Relaxed structures from a DFT study of an O vacancy in a stack of amorphous HfO2 between TaN(001) electrodes

They can include metastable forms and reference structures, such as a clean host or a free molecule. Learned potentials proposed many of the starting structures, and made any amorphous part.

A periodic cell (Hf57N65O113Ta65), relaxed in r2SCAN:
300
Lattice="11.2093 0 0 0 11.2093 0 0.0931 0.4669 27.5963" pbc="T T T"
Ta 7.058 1.596 0.031
Ta 8.6 4.012 0.011
N 8.418 6.271 0.025
Ta 10.529 6.883 0.03
Ta 8.232 8.517 0.039
Ta 2.998 0.709 0.149
Ta 4.715 3.121 0.14
N 10.975 4.545 0.05
Ta 6.352 5.627 0.07
N 5.775 8.025 0.129
Ta 1.004 9.321 0.074
Ta 9.781 10.881 0.065
N 0.72 0.257 0.196
N 9.309 1.946 0.204
Ta 0.346 2.367 0.228
Ta 1.977 4.79 0.172
Ta 3.602 7.501 0.198
Ta 5.391 10.407 0.177
N 7.592 10.64 0.174
N 3.294 9.742 0.253
Ta 1.561 7.195 1.997
N 7.882 8.345 2.049
Ta 2.32 2.912 2.14
N 8.863 4.236 2.1
Ta 3.982 5.488 2.077
Ta 4.984 1.125 2.194
Ta 6.715 3.668 2.162
N 6.225 5.837 2.203
Ta 8.445 6.305 2.244
N 10.642 6.697 2.23
Ta 10.129 8.874 2.213
N 9.667 11.223 2.208
N 2.709 0.783 2.265
Ta 9.165 2.134 2.316
N 0.186 2.307 2.343
N 4.512 3.312 2.312
N 1.208 9.241 2.295
N 5.556 10.164 2.257
Ta 0.585 0.076 2.393
N 7.141 1.456 2.424
N 1.849 5.076 2.413
N 3.641 7.667 2.42
Ta 5.798 7.987 2.433
Ta 3.354 9.865 2.445
Ta 7.702 10.471 2.368
Ta 10.947 4.531 2.452
N 4.158 5.314 4.308
Ta 7.99 8.453 4.285
Ta 2.825 0.54 4.411
N 4.931 1.117 4.436
Ta 0.156 2.574 4.434
N 6.734 3.815 4.364
Ta 8.944 4.131 4.379
Ta 6.211 5.993 4.41
Ta 10.499 6.619 4.439
N 1.514 7.197 4.373
Ta 5.35 10.18 4.436
Ta 9.822 10.908 4.406
N 9.265 1.859 4.515
N 2.373 2.858 4.487
Ta 1.049 9.416 4.502
N 0.673 0.43 4.575
Ta 4.645 3.236 4.63
Ta 2.047 5.099 4.599
N 8.363 6.281 4.579
Ta 3.776 7.477 4.58
N 10.154 8.753 4.611
N 7.568 10.629 4.619
Ta 7.069 1.598 4.675
N 11.104 4.635 4.733
N 5.857 8.134 4.718
N 3.225 9.594 4.665
N 8.02 8.385 6.353
N 2.936 0.812 6.574
N 0.14 2.326 6.625
N 8.781 4.261 6.596
Ta 4.012 5.565 6.623
N 6.259 5.786 6.634
N 0.982 9.159 6.621
Ta 5.063 1.255 6.721
Ta 9.183 2.084 6.699
N 4.426 3.418 6.732
Ta 6.733 3.597 6.659
N 1.868 4.858 6.682
N 10.631 6.695 6.658
Ta 1.632 7.037 6.676
N 3.697 7.785 6.75
N 5.364 10.239 6.692
N 9.741 11.04 6.66
Ta 0.796 0.19 6.777
N 7.225 1.276 6.796
Ta 3.103 9.887 6.805
Ta 2.266 2.777 6.916
Ta 5.936 8.029 6.884
Ta 10.914 4.511 6.983
Ta 8.396 6.399 6.989
Ta 10.031 8.828 6.975
Ta 7.602 10.356 7.024
Ta 2.783 0.734 8.827
Ta 4.688 3.201 8.816
N 6.784 3.804 8.849
Ta 1.975 5.163 8.809
N 4.126 5.449 8.834
N 1.598 7.231 8.823
Ta 0.989 9.301 8.809
N 4.946 1.006 8.923
Ta 7.012 1.693 8.878
N 9.27 1.945 8.857
Ta 0.224 2.509 8.865
Ta 9.01 4.109 8.934
Ta 6.25 5.978 8.874
Ta 10.541 6.804 8.923
Ta 3.936 7.633 8.88
Ta 5.446 10.023 8.913
Ta 9.812 11.022 8.86
N 0.651 0.332 8.989
N 3.198 9.742 9.006
N 2.46 2.949 9.139
Ta 7.998 8.457 9.239
N 7.582 10.692 9.176
N 11.128 4.707 9.252
N 8.433 6.259 9.275
N 10.096 8.903 9.335
N 5.952 8.013 9.684
O 6.842 1.439 10.886
O 2.005 5.176 10.92
O 1.117 9.267 10.855
O 3.027 0.766 10.967
O 0.307 2.545 10.993
O 9.156 4.122 10.984
O 6.355 5.731 11.017
O 3.671 7.705 10.984
O 5.058 10.146 11.039
O 9.732 11.207 11.025
O 4.629 3.108 11.07
O 10.458 6.822 11.081
Hf 7.774 10.803 11.321
Hf 2.432 2.995 11.368
Hf 8.366 5.932 11.513
Hf 3 9.762 11.462
Hf 11.144 4.678 11.641
Hf 10.468 8.978 11.577
Hf 5.019 1.037 11.77
Hf 5.738 7.665 11.756
Hf 10.842 1.318 12.548
Hf 2.787 6.394 12.467
Hf 5.363 4.225 12.807
O 4.728 6.169 12.812
O 0.054 10.543 12.811
O 6.427 11.202 12.826
O 7.511 7.311 12.858
O 3.192 4.269 13.029
O 2.459 8.349 12.965
O 1.794 1.87 13.063
O 7.337 4.291 13.111
O 9.658 5.457 13.117
O 8.941 1.686 13.25
O 0.984 5.732 13.294
O 8.653 9.997 13.287
O 3.379 10.723 13.252
O 10.824 3.323 13.45
O 4.983 2.218 13.474
O 10.593 8.164 13.514
O 5.319 8.597 13.636
Hf 1.56 3.766 14.104
Hf 8.921 3.695 14.159
Hf 7.624 0.475 14.329
Hf 7.295 8.429 14.515
Hf 10.8 6.479 14.619
Hf 3.531 8.863 14.596
Hf 10.496 9.944 14.607
Hf 2.362 0.652 14.707
O 0.167 0.921 14.651
O 5.331 4.339 15.013
O 3.047 6.931 15.035
O 1.662 9.908 15.119
O 7.038 2.087 15.32
O 2.822 2.695 15.364
O 6.593 10.157 15.352
O 4.223 0.438 15.565
Hf 4.879 2.414 15.642
O 9.377 5.311 15.588
O 0.793 4.985 15.745
O 9.039 8.708 15.715
O 9.099 11.336 15.654
O 6.709 7.076 15.78
O 0.573 7.588 16.045
O 9.437 2.78 16.06
Hf 6.003 5.467 16.534
Hf 10.866 1.266 16.553
O 10.931 10.328 16.649
Hf 2.194 6.184 16.713
O 3.619 9.294 16.703
O 1.7 0.906 16.914
Hf 5.455 10.588 17.011
Hf 1.311 9.216 17.103
O 4.142 5.702 17.196
O 5.745 1.424 17.276
O 7.073 3.888 17.282
Hf 10.148 4.508 17.305
Hf 7.802 1.849 17.362
O 0.361 3.034 17.437
Hf 9.057 9.796 17.485
O 7.392 10.932 17.744
O 4.126 3.092 17.949
O 9.586 0.724 18.078
O 2.233 7.611 18.078
Hf 2.105 2.454 18.222
O 5.643 8.876 18.264
O 8.818 5.604 18.457
O 11.249 5.916 18.491
O 9.218 3.144 18.641
O 2.257 4.704 18.582
O 10.79 8.732 18.554
O 6.185 5.797 18.735
O 8.222 8.309 18.661
O 4.345 11.056 18.719
Hf 3.71 8.947 18.89
O 1.906 10 18.948
Hf 4.238 5.048 19.228
Hf 4.961 1.635 19.303
O 6.934 2.284 19.311
Hf 7.514 4.301 19.354
Hf 9.727 7.168 19.422
O 0.785 1.614 19.603
O 4.208 7.118 19.611
Hf 6.446 7.712 19.726
Hf 9.986 1.601 19.916
O 3.112 2.188 20.105
Hf 1.276 5.66 20.146
O 10.4 10.82 20.368
Hf 0.77 9.63 20.507
O 5.448 3.937 20.609
O 8.373 0.732 20.769
O 8.004 6.67 20.775
O 1.661 7.643 20.904
O 0.749 3.94 20.993
O 3.193 5.351 21.035
O 4.201 9.231 20.962
O 7.068 9.278 21.006
O 5.538 0.856 21.091
O 8.42 3.564 21.067
O 10.635 6.027 21.083
O 10.223 8.547 21.13
Hf 1.579 1.979 21.527
O 5.61 6.857 21.518
Hf 8.859 10.187 21.666
Hf 7.16 1.909 21.823
O 10.654 2.058 21.84
Hf 3.567 7.422 21.848
O 1.672 10.974 21.772
Hf 10.101 4.2 22.06
Hf 5.588 10.26 22.127
Hf 4.582 4.264 22.534
Hf 7.212 6.894 22.71
O 2.892 3.089 22.797
Hf 10.4 7.337 22.794
O 7.181 11.282 22.895
O 9.102 5.789 23.147
O 8.68 8.464 23.178
O 9.86 11.059 23.2
O 5.834 2.602 23.264
O 6.458 5.065 23.345
O 2.624 8.676 23.322
O 8.679 2.701 23.416
O 3.866 6.024 23.383
O 5.894 8.552 23.438
O 4.233 11.144 23.415
O 1.21 1.362 23.665
O 11.164 3.793 23.675
Hf 2.329 10.717 23.805
O 0.617 6.396 23.883
O 11.169 8.841 23.966
Hf 10.39 1.707 24.052
Hf 7.39 3.775 24.71
Hf 2.272 2.939 24.819
Hf 9.55 9.765 24.839
Hf 5.244 1.227 24.89
O 4.25 3.752 24.899
Hf 1.537 7.915 25.101
O 3.082 1.182 25.368
Hf 11.089 5.061 25.363
Hf 4.212 5.755 25.401
O 7.119 1.898 25.492
O 6.123 6.56 25.55
Hf 5.828 8.611 25.465
O 9.867 0.49 25.62
O 9.114 4.465 25.569
O 2.049 5.132 25.59
O 3.728 7.827 25.613
O 7.816 9.017 25.632
O 1.667 9.924 25.569
O 5.5 10.586 25.682
O 0.383 2.863 25.765
N 6.66 4.146 26.694
N 10.371 9.296 26.696
N 5.04 1.646 26.918
N 1.599 7.534 27.335
N 2.63 3.225 27.426
N 4.233 5.755 27.505

A periodic cell (Hf57N65O113Ta65), relaxed in r2SCAN:
300
Lattice="11.2093 0 0 0 11.2093 0 0.0931 0.4669 27.5963" pbc="T T T"
Ta 7.038 1.641 0.044
N 9.23 2.023 0.141
N 2.4 2.792 0.065
Ta 4.621 3.15 0.101
Ta 8.589 4.123 0.134
Ta 1.665 4.846 0.065
Ta 6.253 5.72 0.115
N 8.399 6.335 0.104
N 5.794 8.068 0.089
Ta 1.005 9.311 0.08
N 0.714 0.251 0.206
Ta 2.966 0.704 0.151
Ta 0.169 2.46 0.153
Ta 3.586 7.551 0.169
Ta 8.198 8.547 0.159
N 3.259 9.755 0.225
Ta 5.386 10.417 0.181
N 7.547 10.677 0.159
Ta 9.763 10.928 0.152
Ta 1.534 7.119 1.952
Ta 4.152 5.563 2.069
N 9.617 0.226 2.241
Ta 4.984 1.179 2.152
Ta 6.614 3.709 2.177
N 8.745 4.402 2.211
Ta 5.584 7.94 2.201
N 7.581 8.407 2.156
N 2.692 0.749 2.274
N 0.176 2.24 2.257
Ta 9.235 2.255 2.298
Ta 2.252 2.88 2.295
N 4.443 3.346 2.325
Ta 10.991 4.548 2.317
N 1.973 5.041 2.29
N 6.351 5.918 2.346
Ta 8.528 6.52 2.256
N 10.687 6.675 2.309
Ta 10.271 8.794 2.329
N 1.223 9.21 2.305
N 5.54 10.2 2.284
Ta 7.764 10.506 2.306
Ta 0.497 11.24 2.318
N 7.156 1.529 2.402
N 3.476 7.651 2.443
Ta 3.325 9.835 2.443
Ta 8.137 8.503 4.245
Ta 8.935 4.162 4.346
N 4.065 5.32 4.281
Ta 9.739 10.894 4.348
Ta 2.843 0.551 4.422
N 4.965 1.153 4.366
Ta 0.218 2.557 4.364
N 6.754 3.778 4.352
N 1.487 7.163 4.378
Ta 5.289 10.184 4.417
N 0.646 0.392 4.519
N 9.296 1.914 4.5
Ta 1.982 5.023 4.505
Ta 6.137 5.874 4.537
Ta 10.503 6.685 4.504
N 5.848 8.065 4.502
Ta 1.113 9.415 4.504
Ta 7.121 1.591 4.639
N 2.419 2.808 4.563
Ta 4.621 3.28 4.642
N 8.331 6.305 4.573
Ta 3.679 7.447 4.621
N 7.533 10.632 4.554
N 11.046 4.639 4.671
N 10.247 8.808 4.691
N 3.241 9.582 4.682
N 8.013 8.401 6.311
N 2.945 0.825 6.583
Ta 5.079 1.267 6.649
N 0.132 2.336 6.582
Ta 6.728 3.598 6.65
N 8.8 4.253 6.592
N 1.878 4.882 6.638
Ta 4.033 5.562 6.612
Ta 1.644 7.062 6.64
N 0.997 9.187 6.65
N 9.736 11.044 6.639
Ta 0.792 0.209 6.729
Ta 9.163 2.068 6.678
N 6.283 5.769 6.69
N 10.646 6.693 6.691
N 5.375 10.229 6.669
N 7.218 1.268 6.782
N 4.413 3.415 6.768
N 3.706 7.793 6.776
Ta 5.926 8.024 6.78
Ta 3.103 9.899 6.831
Ta 2.253 2.796 6.93
Ta 10.94 4.509 6.968
Ta 8.416 6.417 6.954
Ta 10.036 8.84 6.982
Ta 7.597 10.351 7.019
Ta 2.78 0.736 8.819
N 4.949 1.017 8.849
N 9.287 1.949 8.841
Ta 0.245 2.524 8.85
Ta 4.704 3.207 8.832
N 6.792 3.81 8.844
Ta 1.96 5.145 8.807
N 4.133 5.463 8.819
N 1.602 7.217 8.824
Ta 0.992 9.257 8.828
Ta 9.818 11.033 8.847
Ta 7.016 1.687 8.869
Ta 9.003 4.104 8.92
Ta 6.272 6.019 8.866
Ta 10.542 6.825 8.926
Ta 3.961 7.637 8.876
Ta 5.456 10.013 8.894
N 0.656 0.318 8.95
N 3.198 9.741 9.006
N 2.479 2.951 9.146
N 11.111 4.718 9.234
Ta 7.997 8.465 9.214
N 7.588 10.693 9.166
N 8.44 6.264 9.258
N 10.087 8.922 9.347
N 5.96 8.031 9.723
O 6.825 1.43 10.871
O 1.996 5.174 10.913
O 1.115 9.271 10.867
O 3.035 0.771 10.952
O 0.309 2.547 10.985
O 9.155 4.118 10.97
O 6.368 5.736 11.004
O 3.676 7.7 10.98
O 5.062 10.174 11.02
O 9.734 11.218 11.019
O 4.634 3.1 11.08
O 10.45 6.824 11.08
Hf 7.777 10.812 11.317
Hf 2.431 2.996 11.366
Hf 8.37 5.92 11.513
Hf 3.012 9.761 11.461
Hf 11.142 4.676 11.646
Hf 10.459 8.988 11.592
Hf 5.009 1.033 11.802
Hf 5.74 7.643 11.779
Hf 2.786 6.391 12.468
Hf 10.848 1.321 12.551
Hf 5.361 4.2 12.849
O 4.727 6.151 12.811
O 7.527 7.317 12.847
O 0.057 10.548 12.813
O 6.441 11.2 12.828
O 3.186 4.267 13.029
O 2.476 8.351 12.964
O 1.797 1.867 13.057
O 7.343 4.289 13.112
O 9.66 5.452 13.118
O 3.404 10.737 13.239
O 8.945 1.684 13.252
O 0.986 5.731 13.292
O 8.665 9.988 13.272
O 10.826 3.322 13.448
O 4.978 2.21 13.494
O 10.607 8.162 13.516
O 5.329 8.59 13.636
Hf 1.562 3.759 14.11
Hf 8.925 3.693 14.172
Hf 7.631 0.475 14.34
Hf 7.314 8.429 14.516
Hf 10.809 6.477 14.631
Hf 3.54 8.85 14.609
Hf 10.51 9.943 14.614
Hf 2.379 0.652 14.71
O 0.183 0.922 14.658
O 5.342 4.326 15.031
O 3.056 6.926 15.037
O 1.684 9.905 15.118
O 7.038 2.078 15.33
O 2.822 2.687 15.363
O 6.601 10.148 15.352
O 4.232 0.438 15.582
O 9.39 5.301 15.593
O 9.114 11.327 15.649
Hf 4.878 2.41 15.705
O 0.805 4.98 15.74
O 9.055 8.699 15.712
O 6.733 7.062 15.765
O 0.591 7.582 16.047
O 9.451 2.768 16.066
Hf 6.036 5.463 16.549
Hf 10.88 1.255 16.567
O 10.947 10.317 16.646
Hf 2.202 6.17 16.726
O 3.634 9.288 16.71
O 1.713 0.887 16.927
Hf 5.472 10.568 17.029
Hf 1.329 9.213 17.116
O 4.162 5.692 17.189
O 5.77 1.395 17.294
O 7.095 3.877 17.284
Hf 10.164 4.491 17.318
Hf 7.82 1.834 17.376
O 0.386 3.024 17.432
Hf 9.077 9.775 17.501
O 7.412 10.904 17.748
O 4.135 3.047 17.913
O 9.604 0.7 18.093
O 2.258 7.602 18.078
Hf 2.114 2.433 18.241
O 5.654 8.862 18.278
O 8.839 5.58 18.467
O 0.072 5.902 18.479
O 10.8 8.72 18.544
O 2.284 4.693 18.583
O 9.247 3.124 18.656
O 6.215 5.79 18.735
O 8.232 8.294 18.678
O 4.365 11.044 18.741
Hf 3.721 8.938 18.916
O 1.911 9.982 18.967
Hf 4.261 5.056 19.216
Hf 4.992 1.621 19.327
O 6.964 2.27 19.291
Hf 7.54 4.276 19.381
Hf 9.748 7.15 19.425
O 0.787 1.607 19.621
O 4.24 7.101 19.619
Hf 6.458 7.71 19.757
Hf 9.974 1.567 19.955
O 3.141 2.193 20.115
Hf 1.297 5.647 20.157
O 10.405 10.794 20.413
Hf 0.779 9.604 20.539
O 5.477 3.943 20.576
O 8.368 0.7 20.826
O 8.019 6.63 20.781
O 1.699 7.643 20.878
O 0.789 3.918 20.997
O 3.223 5.334 21.032
O 4.249 9.202 20.965
O 5.57 0.858 21.12
O 8.45 3.519 21.098
O 10.647 5.994 21.054
O 10.213 8.498 21.109
O 7.079 9.259 21.055
Hf 1.599 1.975 21.54
O 5.64 6.829 21.55
Hf 8.881 10.137 21.719
O 1.72 10.97 21.735
O 10.665 2.033 21.859
Hf 3.594 7.389 21.866
Hf 7.202 1.861 21.954
Hf 10.154 4.164 22.072
Hf 5.571 10.267 22.171
Hf 4.639 4.271 22.48
Hf 7.289 6.877 22.711
O 2.943 3.109 22.837
Hf 10.532 7.312 22.793
O 7.153 11.281 22.967
O 9.211 5.731 23.167
O 8.753 8.415 23.214
O 5.78 2.633 23.284
O 2.775 8.676 23.307
O 9.817 11.005 23.273
O 6.521 5.06 23.37
O 3.933 5.97 23.402
O 5.958 8.551 23.442
O 4.188 11.176 23.437
O 8.695 2.683 23.497
O 0.927 6.394 23.546
O 1.223 1.335 23.632
O 0.214 9.008 23.624
O 11.261 3.768 23.678
Hf 2.272 10.674 23.772
Hf 10.391 1.638 24.116
Hf 2.183 2.989 24.792
Hf 7.436 3.829 24.793
Hf 5.15 1.296 24.919
Hf 9.736 9.581 24.879
Hf 1.555 7.882 24.962
O 4.202 3.68 25.193
Hf 11.031 5.217 25.21
Hf 4.237 5.76 25.433
Hf 5.915 8.659 25.443
O 3.018 1.24 25.453
O 7.055 1.962 25.527
O 1.996 5.132 25.526
N 10.67 7.259 25.461
O 6.128 6.589 25.584
O 3.734 7.812 25.615
O 1.591 9.884 25.557
O 9.883 11.613 25.65
O 0.327 2.693 25.746
O 9.118 4.541 25.652
O 7.893 9.045 25.678
O 5.478 10.623 25.682
N 6.613 4.212 26.751
N 10.298 9.463 26.903
N 5.021 1.64 26.984
N 1.607 7.58 27.295
N 4.075 5.757 27.532
Ta 10.601 7.378 27.558

A periodic cell (Hf57N65O113Ta65), relaxed in r2SCAN:
300
Lattice="11.2093 0 0 0 11.2093 0 0.0931 0.4669 27.5963" pbc="T T T"
Ta 1.052 9.331 0.032
Ta 3.024 0.699 0.144
Ta 7.036 1.607 0.065
N 2.411 2.848 0.142
Ta 8.623 4.026 0.072
Ta 6.337 5.638 0.097
N 8.429 6.259 0.088
Ta 3.457 7.583 0.082
N 5.825 8.047 0.15
Ta 8.225 8.539 0.076
Ta 9.774 10.88 0.085
N 0.715 0.256 0.218
N 9.275 1.93 0.213
Ta 4.688 3.158 0.189
N 10.934 4.368 0.159
Ta 10.511 6.86 0.172
N 3.3 9.788 0.19
Ta 5.403 10.412 0.159
N 7.599 10.631 0.186
Ta 0.287 2.323 0.258
Ta 1.472 7.208 2.014
Ta 4.06 5.467 2.136
N 7.929 8.316 2.105
N 2.684 0.76 2.24
Ta 4.969 1.11 2.192
Ta 6.705 3.695 2.229
N 8.95 4.25 2.202
N 1.98 5.054 2.176
N 6.149 5.864 2.221
N 5.547 10.176 2.249
N 9.635 11.221 2.245
Ta 9.097 2.129 2.346
N 0.093 2.25 2.337
Ta 2.234 2.874 2.313
Ta 8.255 6.229 2.27
N 3.617 7.639 2.302
Ta 10.125 8.913 2.267
N 1.193 9.266 2.305
Ta 0.547 0.074 2.405
N 7.105 1.448 2.436
N 4.473 3.293 2.356
Ta 11.106 4.487 2.42
N 10.505 6.675 2.35
Ta 5.793 8.024 2.434
Ta 3.342 9.87 2.413
Ta 7.682 10.452 2.387
N 1.561 7.251 4.338
Ta 7.905 8.443 4.304
Ta 2.784 0.597 4.39
N 4.928 1.076 4.434
Ta 0.235 2.575 4.41
N 6.624 3.862 4.423
Ta 8.765 4.067 4.409
N 4.031 5.298 4.364
Ta 6.146 6.023 4.423
Ta 5.315 10.146 4.428
Ta 9.803 10.909 4.433
N 9.289 1.866 4.543
Ta 1.809 5.054 4.47
N 8.403 6.283 4.534
Ta 10.673 6.683 4.547
Ta 3.739 7.5 4.535
Ta 1.021 9.432 4.513
N 0.645 0.432 4.593
N 2.404 2.839 4.584
N 10.113 8.758 4.611
N 3.187 9.646 4.648
N 7.538 10.636 4.63
Ta 7.061 1.619 4.666
Ta 4.622 3.197 4.661
N 10.85 4.593 4.718
N 5.818 8.129 4.759
N 7.986 8.379 6.366
N 2.901 0.79 6.577
N 0.118 2.347 6.631
N 8.783 4.264 6.634
N 1.845 4.844 6.617
Ta 3.982 5.579 6.643
N 6.23 5.78 6.63
Ta 1.601 7.028 6.624
N 0.948 9.156 6.639
Ta 5.027 1.243 6.716
Ta 9.124 2.068 6.708
Ta 6.748 3.603 6.699
N 10.588 6.701 6.706
N 3.678 7.781 6.72
N 5.336 10.233 6.692
N 9.708 11.046 6.673
Ta 0.76 0.184 6.763
N 7.18 1.248 6.791
N 4.438 3.426 6.754
Ta 3.079 9.869 6.824
Ta 2.27 2.789 6.93
Ta 5.907 8.029 6.919
Ta 10.904 4.519 6.995
Ta 8.359 6.397 6.992
Ta 9.993 8.833 6.992
Ta 7.572 10.35 7.033
Ta 2.765 0.738 8.833
Ta 4.655 3.204 8.841
Ta 1.952 5.142 8.802
N 1.576 7.218 8.8
Ta 0.974 9.293 8.819
N 4.916 1.011 8.913
Ta 6.979 1.687 8.883
N 9.253 1.95 8.855
Ta 0.213 2.526 8.869
N 6.762 3.804 8.88
N 4.097 5.438 8.852
Ta 6.206 5.96 8.875
Ta 10.542 6.801 8.928
Ta 3.894 7.63 8.875
Ta 5.404 10.017 8.921
Ta 9.799 11.02 8.87
N 0.637 0.336 8.98
Ta 8.983 4.118 8.957
N 3.174 9.745 9.027
N 2.446 2.944 9.161
Ta 7.984 8.45 9.246
N 7.553 10.685 9.178
N 11.103 4.704 9.266
N 8.416 6.264 9.273
N 10.087 8.897 9.331
N 5.938 8.008 9.654
O 6.803 1.426 10.892
O 1.981 5.177 10.919
O 1.101 9.253 10.859
O 3.01 0.76 10.971
O 0.292 2.546 11.003
O 9.14 4.12 10.998
O 6.344 5.743 11.008
O 3.653 7.699 10.978
O 5.053 10.132 11.046
O 9.713 11.209 11.026
O 4.611 3.099 11.088
O 10.445 6.819 11.081
Hf 7.752 10.804 11.322
Hf 2.416 3.004 11.377
Hf 8.351 5.933 11.516
Hf 2.985 9.764 11.464
Hf 10.443 8.983 11.581
Hf 11.13 4.682 11.654
Hf 5.722 7.669 11.743
Hf 4.988 1.03 11.817
Hf 2.777 6.394 12.463
Hf 10.836 1.322 12.554
Hf 5.35 4.22 12.835
O 4.719 6.172 12.807
O 7.501 7.318 12.844
O 0.051 10.545 12.801
O 6.421 11.2 12.842
O 3.18 4.281 13.039
O 2.465 8.355 12.968
O 1.799 1.88 13.072
O 7.328 4.3 13.112
O 9.648 5.464 13.124
O 8.935 1.693 13.249
O 3.408 10.743 13.245
O 0.977 5.739 13.301
O 8.652 9.993 13.277
O 4.968 2.224 13.498
O 10.819 3.327 13.46
O 10.594 8.165 13.506
O 5.325 8.597 13.629
Hf 1.554 3.771 14.117
Hf 8.914 3.704 14.164
Hf 7.625 0.486 14.335
Hf 7.3 8.432 14.505
O 0.176 0.917 14.643
Hf 10.797 6.489 14.629
Hf 3.545 8.851 14.6
Hf 10.501 9.944 14.601
Hf 2.383 0.661 14.711
O 5.338 4.345 15.029
O 3.057 6.931 15.046
O 1.687 9.914 15.106
O 7.039 2.093 15.331
O 6.602 10.156 15.35
O 2.814 2.708 15.391
O 4.239 0.463 15.585
O 9.376 5.311 15.591
O 9.11 11.331 15.64
Hf 4.882 2.432 15.703
O 0.787 4.994 15.75
O 9.051 8.701 15.706
O 6.72 7.077 15.77
O 0.587 7.598 16.038
O 9.445 2.777 16.059
Hf 10.876 1.26 16.545
Hf 6.021 5.477 16.548
O 10.944 10.323 16.636
Hf 2.201 6.18 16.728
O 3.646 9.304 16.695
O 1.711 0.88 16.902
Hf 5.479 10.586 17.014
Hf 1.337 9.229 17.09
O 4.159 5.706 17.206
O 5.779 1.414 17.298
O 7.083 3.888 17.295
Hf 10.174 4.505 17.297
Hf 7.823 1.856 17.373
O 0.387 3.027 17.408
Hf 9.075 9.789 17.483
O 7.417 10.924 17.743
O 4.152 3.071 17.902
O 9.603 0.72 18.069
O 2.261 7.623 18.065
Hf 2.133 2.444 18.188
O 5.667 8.868 18.255
O 8.847 5.602 18.446
O 0.082 5.917 18.46
O 10.82 8.734 18.546
O 9.246 3.145 18.642
O 2.289 4.694 18.584
O 6.211 5.802 18.741
O 8.245 8.308 18.663
O 4.373 11.051 18.726
Hf 3.737 8.951 18.888
O 1.937 10.007 18.93
Hf 4.265 5.054 19.244
Hf 4.99 1.628 19.316
O 6.964 2.292 19.326
Hf 7.547 4.31 19.371
Hf 9.757 7.163 19.407
O 0.807 1.616 19.576
O 4.231 7.116 19.612
Hf 6.465 7.719 19.735
Hf 10.006 1.592 19.913
O 3.14 2.193 20.066
Hf 1.298 5.65 20.142
O 10.427 10.811 20.357
Hf 0.794 9.622 20.481
O 5.478 3.951 20.62
O 8.403 0.716 20.769
O 8.024 6.651 20.761
O 1.684 7.64 20.872
O 4.273 9.225 20.948
O 0.779 3.926 20.983
O 3.216 5.359 21.042
O 10.636 5.994 21.028
O 7.108 9.264 21.019
O 5.577 0.85 21.1
O 8.462 3.554 21.081
O 10.265 8.534 21.121
Hf 1.607 1.979 21.49
O 5.634 6.849 21.53
Hf 8.903 10.17 21.677
O 1.715 10.98 21.721
Hf 7.198 1.897 21.832
O 10.676 2.036 21.825
Hf 3.59 7.42 21.831
Hf 10.15 4.18 22.07
Hf 5.637 10.245 22.159
Hf 4.643 4.301 22.573
O 2.96 3.077 22.744
Hf 7.26 6.907 22.7
Hf 10.463 7.293 22.771
O 7.243 11.271 22.894
O 9.152 5.768 23.152
O 8.722 8.449 23.172
O 2.656 8.733 23.23
O 9.942 11.013 23.207
O 5.896 2.614 23.276
O 6.516 5.089 23.364
O 3.874 6.057 23.409
O 4.288 11.19 23.43
O 8.739 2.711 23.462
O 5.959 8.556 23.452
O 1.256 1.346 23.617
O 11.266 3.7 23.646
O 0.662 6.267 23.725
Hf 2.377 10.744 23.747
Hf 10.431 1.667 24.057
O 11.154 8.714 24.057
Hf 2.294 2.945 24.715
Hf 7.421 3.798 24.745
Hf 5.263 1.271 24.913
O 4.311 3.769 24.885
Hf 9.6 9.739 24.865
Hf 1.7 7.992 25.081
Hf 11.154 4.985 25.304
O 3.105 1.248 25.418
O 7.133 1.922 25.525
O 2.087 4.864 25.532
Hf 4.12 5.796 25.457
O 3.84 7.992 25.54
Hf 5.881 8.607 25.498
O 1.648 10.016 25.502
O 9.877 0.467 25.633
O 9.135 4.513 25.622
O 6.091 6.54 25.62
O 7.894 8.956 25.65
O 5.576 10.616 25.682
O 0.392 2.795 25.778
N 0.476 6.775 26.228
N 6.693 4.144 26.753
N 10.396 9.286 26.76
N 5.041 1.68 26.951
Ta 1.884 5.702 27.551
N 4.154 5.774 27.583
